Relaxed structures from a DFT study of CH2C(O)CHC(CH2)O adsorbed on Mo(321)

They can include metastable forms and reference structures, such as a clean host or a free molecule. Learned potentials proposed many of the starting structures, and made any amorphous part.

A slab (C5H5Mo66O2), relaxed in rev-vdW-DF2 with the first 30 atoms held:
78
Lattice="9.9571 0 0 -1.9914 11.1768 0 0 0 25" pbc="T T F"
Mo 0 0 6
Mo 7.966 1.863 6
Mo 5.974 3.726 6
Mo 3.983 5.588 6
Mo 1.991 7.451 6
Mo 0 9.314 6
Mo 2.987 0.532 6.841
Mo 0.996 2.395 6.841
Mo 8.961 4.258 6.841
Mo 6.97 6.121 6.841
Mo 4.978 7.983 6.841
Mo 2.987 9.846 6.841
Mo 5.974 1.065 7.683
Mo 3.983 2.927 7.683
Mo 1.991 4.79 7.683
Mo 0 6.653 7.683
Mo 7.966 8.516 7.683
Mo 5.974 10.379 7.683
Mo 8.961 1.597 8.525
Mo 6.97 3.46 8.525
Mo 4.978 5.322 8.525
Mo 2.987 7.185 8.525
Mo 0.996 9.048 8.525
Mo -0.996 10.911 8.525
Mo 3.983 0.266 9.366
Mo 1.991 2.129 9.366
Mo 0 3.992 9.366
Mo 7.966 5.854 9.366
Mo 5.974 7.717 9.366
Mo 3.983 9.58 9.366
Mo 6.993 0.798 10.218
Mo 4.994 2.664 10.217
Mo 3.005 4.525 10.227
Mo 1.018 6.376 10.224
Mo -0.971 8.239 10.209
Mo 6.992 10.11 10.205
Mo 7.992 3.188 11.037
Mo 6.009 5.034 11.047
Mo 0.042 1.326 11.078
Mo 4.037 6.898 11.079
Mo 2.039 8.755 11.066
Mo 0.039 10.628 11.065
Mo 3.023 1.848 11.905
Mo 1.023 3.719 11.935
Mo -0.967 5.56 11.929
Mo 7.01 7.426 11.892
Mo 5.026 9.29 11.894
Mo 3.023 11.151 11.895
Mo 7.969 0.526 12.741
Mo 5.986 2.39 12.742
Mo 8.003 9.841 12.746
Mo 4.017 4.247 12.753
Mo 2.041 6.11 12.793
Mo 0.032 7.963 12.774
Mo 0.994 1.049 13.538
Mo 6.951 4.788 13.543
Mo 5.026 6.7 13.524
Mo 2.973 8.54 13.491
Mo 0.975 10.393 13.486
Mo 8.955 2.848 13.569
Mo 3.97 1.579 14.213
Mo 5.986 9.046 14.209
Mo 3.95 10.881 14.202
Mo 2.011 3.443 14.251
Mo 0.071 5.406 14.283
Mo 8.017 7.305 14.261
C 9.64 1.694 15.518
H 8.838 1.016 15.827
H 0.686 1.316 15.825
C -0.534 3.102 15.78
C 8.068 3.578 15.781
O 0.553 3.947 15.825
C 7.598 4.946 15.81
C 6.197 5.224 15.752
O 8.512 5.974 15.846
H 7.31 2.821 15.995
H 5.521 4.404 16.004
H 5.868 6.21 16.104

A slab (C5H5Mo66O2), relaxed in rev-vdW-DF2 with the first 30 atoms held:
78
Lattice="9.9571 0 0 -1.9914 11.1768 0 0 0 25" pbc="T T F"
Mo 0 0 6
Mo 7.966 1.863 6
Mo 5.974 3.726 6
Mo 3.983 5.588 6
Mo 1.991 7.451 6
Mo 0 9.314 6
Mo 2.987 0.532 6.841
Mo 0.996 2.395 6.841
Mo 8.961 4.258 6.841
Mo 6.97 6.121 6.841
Mo 4.978 7.983 6.841
Mo 2.987 9.846 6.841
Mo 5.974 1.065 7.683
Mo 3.983 2.927 7.683
Mo 1.991 4.79 7.683
Mo 0 6.653 7.683
Mo 7.966 8.516 7.683
Mo 5.974 10.379 7.683
Mo 8.961 1.597 8.525
Mo 6.97 3.46 8.525
Mo 4.978 5.322 8.525
Mo 2.987 7.185 8.525
Mo 0.996 9.048 8.525
Mo -0.996 10.911 8.525
Mo 3.983 0.266 9.366
Mo 1.991 2.129 9.366
Mo 0 3.992 9.366
Mo 7.966 5.854 9.366
Mo 5.974 7.717 9.366
Mo 3.983 9.58 9.366
Mo 6.986 0.79 10.21
Mo 5 2.661 10.214
Mo 3.009 4.521 10.209
Mo 1.019 6.381 10.206
Mo -0.98 8.25 10.208
Mo 6.988 10.109 10.226
Mo 0.039 1.304 11.094
Mo 8.01 3.168 11.069
Mo 6.022 5.04 11.055
Mo 4.034 6.897 11.067
Mo 2.03 8.766 11.077
Mo 0.039 10.63 11.089
Mo 3.017 1.837 11.9
Mo 1.03 3.676 11.909
Mo -0.949 5.57 11.862
Mo 6.996 7.424 11.915
Mo 4.979 9.31 11.888
Mo 3.027 11.168 11.89
Mo 7.957 0.509 12.735
Mo 5.972 2.401 12.718
Mo 4.003 4.255 12.761
Mo 2.026 6.097 12.752
Mo 0.033 7.933 12.751
Mo 7.962 9.789 12.758
Mo 8.928 3.059 13.527
Mo 6.969 4.802 13.484
Mo 4.966 6.657 13.469
Mo 2.996 8.528 13.479
Mo 0.958 10.375 13.532
Mo 0.983 0.999 13.652
Mo 3.948 1.627 14.211
Mo 2.011 3.42 14.218
Mo 0.013 5.301 14.229
Mo 8.056 7.115 14.253
Mo 6.015 9.099 14.303
Mo 3.975 10.981 14.293
O 8.935 1.276 14.688
C -0.851 10.528 15.247
H -0.016 9.778 15.388
C 7.803 9.825 15.466
C 8.128 0.57 15.552
O 7.711 8.469 15.766
H 6.747 2.189 15.876
H 1.275 0.117 16.04
C 6.869 1.106 15.963
C 6.618 10.481 16
H 6.481 0.672 16.895
H 6.18 10.06 16.91

A slab (C5H5Mo66O2), relaxed in rev-vdW-DF2 with the first 30 atoms held:
78
Lattice="9.9571 0 0 -1.9914 11.1768 0 0 0 25" pbc="T T F"
Mo 0 0 6
Mo 7.966 1.863 6
Mo 5.974 3.726 6
Mo 3.983 5.588 6
Mo 1.991 7.451 6
Mo 0 9.314 6
Mo 2.987 0.532 6.841
Mo 0.996 2.395 6.841
Mo 8.961 4.258 6.841
Mo 6.97 6.121 6.841
Mo 4.978 7.983 6.841
Mo 2.987 9.846 6.841
Mo 5.974 1.065 7.683
Mo 3.983 2.927 7.683
Mo 1.991 4.79 7.683
Mo 0 6.653 7.683
Mo 7.966 8.516 7.683
Mo 5.974 10.379 7.683
Mo 8.961 1.597 8.525
Mo 6.97 3.46 8.525
Mo 4.978 5.322 8.525
Mo 2.987 7.185 8.525
Mo 0.996 9.048 8.525
Mo -0.996 10.911 8.525
Mo 3.983 0.266 9.366
Mo 1.991 2.129 9.366
Mo 0 3.992 9.366
Mo 7.966 5.854 9.366
Mo 5.974 7.717 9.366
Mo 3.983 9.58 9.366
Mo 6.994 0.803 10.217
Mo 4.999 2.659 10.21
Mo 3.006 4.516 10.206
Mo 1.013 6.38 10.2
Mo -0.984 8.245 10.211
Mo 6.988 10.105 10.206
Mo 0.045 1.298 11.081
Mo 8.006 3.169 11.061
Mo 6.016 5.03 11.069
Mo 4.024 6.898 11.07
Mo 2.035 8.759 11.083
Mo 0.048 10.609 11.099
Mo 3.019 1.826 11.904
Mo 1.02 3.701 11.9
Mo -0.971 5.566 11.882
Mo 6.981 7.449 11.884
Mo 5.02 9.308 11.866
Mo 3.026 11.148 11.898
Mo 7.97 0.527 12.741
Mo 2.04 6.039 12.732
Mo 0.042 7.89 12.708
Mo 7.963 9.816 12.744
Mo 5.996 2.381 12.765
Mo 4.034 4.229 12.763
Mo 0.96 1.156 13.539
Mo 8.936 2.954 13.489
Mo 6.986 4.801 13.486
Mo 4.964 6.68 13.479
Mo 2.961 8.467 13.534
Mo 0.935 10.412 13.621
Mo 3.973 1.556 14.226
Mo 1.984 3.415 14.231
Mo 7.966 7.187 14.239
Mo 3.946 10.912 14.205
Mo 0.081 5.33 14.296
Mo 5.922 9.078 14.305
O 1.042 8.57 14.678
O -0.99 10.468 14.661
C 0.205 7.819 15.489
C -1.697 9.587 15.468
C -1.057 8.374 15.921
C 0.745 6.604 16.043
C 7.007 10.054 16.003
H 6.898 11.143 16.04
H 1.836 6.581 16.137
H 0.216 6.248 16.937
H 8.513 7.969 16.862
H 6.688 9.532 16.917

A slab (C5H5Mo66O2), relaxed in rev-vdW-DF2 with the first 30 atoms held:
78
Lattice="9.9571 0 0 -1.9914 11.1768 0 0 0 25" pbc="T T F"
Mo 0 0 6
Mo 7.966 1.863 6
Mo 5.974 3.726 6
Mo 3.983 5.588 6
Mo 1.991 7.451 6
Mo 0 9.314 6
Mo 2.987 0.532 6.841
Mo 0.996 2.395 6.841
Mo 8.961 4.258 6.841
Mo 6.97 6.121 6.841
Mo 4.978 7.983 6.841
Mo 2.987 9.846 6.841
Mo 5.974 1.065 7.683
Mo 3.983 2.927 7.683
Mo 1.991 4.79 7.683
Mo 0 6.653 7.683
Mo 7.966 8.516 7.683
Mo 5.974 10.379 7.683
Mo 8.961 1.597 8.525
Mo 6.97 3.46 8.525
Mo 4.978 5.322 8.525
Mo 2.987 7.185 8.525
Mo 0.996 9.048 8.525
Mo -0.996 10.911 8.525
Mo 3.983 0.266 9.366
Mo 1.991 2.129 9.366
Mo 0 3.992 9.366
Mo 7.966 5.854 9.366
Mo 5.974 7.717 9.366
Mo 3.983 9.58 9.366
Mo 6.99 0.794 10.209
Mo 4.999 2.651 10.212
Mo 2.996 4.524 10.213
Mo 1.015 6.388 10.217
Mo -0.976 8.238 10.221
Mo 6.997 10.108 10.215
Mo 5.999 5.036 11.028
Mo 0.032 1.337 11.083
Mo 8.01 3.177 11.092
Mo 4.025 6.899 11.065
Mo 2.032 8.768 11.069
Mo 0.038 10.625 11.069
Mo 2.986 1.862 11.868
Mo 1.03 3.726 11.897
Mo -0.953 5.531 11.914
Mo 7.003 7.422 11.907
Mo 5.026 9.294 11.898
Mo 3.017 11.145 11.895
Mo 5.969 2.372 12.705
Mo 3.976 4.243 12.709
Mo 7.984 0.521 12.751
Mo 2.018 6.118 12.775
Mo 0.012 7.948 12.774
Mo 7.993 9.839 12.767
Mo 1.018 1.143 13.479
Mo 6.883 4.81 13.539
Mo 4.947 6.706 13.472
Mo 2.965 8.557 13.494
Mo 0.975 10.384 13.471
Mo 8.944 2.847 13.661
Mo 0.018 5.262 14.213
Mo 7.901 7.225 14.239
Mo 5.982 9.028 14.243
Mo 3.989 10.896 14.247
Mo 4.047 1.553 14.292
Mo 2.144 3.521 14.318
O 8.151 2.913 15.571
C 5.95 3.942 15.712
C 7.37 3.989 15.682
C 8.073 5.311 15.725
C 5.096 2.774 15.82
O 3.731 2.952 15.874
C 5.493 1.375 16.043
H 5.442 4.87 15.991
H 6.591 1.246 16.095
H -0.889 5.136 16.227
H 7.535 6.075 16.33
H 4.95 0.89 16.867
